Crystal record: MgVPO2F8 (Cm)

MgVPO2F8 was derived from MgV2O2F8 (C2/m; itself a constructed crystal) by replacing 50% of the V by Nb in an ordered pattern, then replacing Nb by P.

We optimised the atoms and lattice with plane-wave r2SCAN+D3(BJ) in our DFT code, keeping the symmetry. We then ran G0W0@r2SCAN (VASP) on the result.

Computing times, on virtual CPUs of a shared AMD EPYC server
Method | k-points | One run
r2SCAN+D3(BJ) (our DFT code) | 5×5×4 | 81 s on 1 CPU
SCAN (VASP) | 5×5×4 | not given
DD-RSH-CAM (our DFT code) | 3×3×2 | 69 s on 1 CPU
HSE06+D3(BJ) (our DFT code) | 3×3×2 | 59 s on 1 CPU
G0W0@r2SCAN (VASP) | 3×3×2 | not given
One run is the wall time to compute the 13-atom cell from scratch, at fixed geometry with those k-points, plus any analysis of its bands, orbitals and charges, which differs between methods. One run of DD-RSH-CAM (our DFT code) leaves out the run for its permittivity. Semilocal runs correct the energies, forces and stresses of HSE06+D3(BJ) (our DFT code) for a coarse k-mesh, and a single run's time leaves them out.

The G0W0@r2SCAN gap is rough, as its basis and k-mesh aren't fully converged. The formation energy's elemental references include orthorhombic P.

Property | Method and value
Band gap (eV) | r2SCAN+D3(BJ) gives 2.48, G0W0@r2SCAN gives 6.81
Formation energy (eV/atom) | r2SCAN+D3(BJ) gives −2.883
Volume per atom (Å³) | r2SCAN+D3(BJ) gives 13.31
Highest TO phonon at Γ (cm⁻¹) | r2SCAN+D3(BJ) gives 1363

In r2SCAN+D3(BJ) the gap is nearly direct; the valence edge is mainly O p; the conduction edge is mainly V d. BEEF-vdW in the program VASP disagrees on the volume per atom, giving 14.85 Å³.

At 0 K, r2SCAN+D3(BJ) finds no imaginary vibration at the zone centre, though rVV10 in our DFT code finds it unstable against strain.

The crystal is monoclinic (Cm). Its primitive cell in POSCAR format:
MgVPO2F8
1.0
4.199 -3.068 -0.1013
4.199 3.068 -0.1013
-3.5077 0 6.7982
O F Mg P V
2 8 1 1 1
Direct
0.2039 0.2039 0.5296
0.8297 0.8297 0.4745
0.1725 0.1725 0.8542
0.8594 0.8594 0.1414
0.4828 0.4828 0.2196
0.5071 0.5071 0.867
0.9487 0.379 0.1646
0.0428 0.5909 0.8
0.5909 0.0428 0.8
0.379 0.9487 0.1646
0.9887 0.9887 0.9932
0.293 0.293 0.7446
0.7015 0.7015 0.2465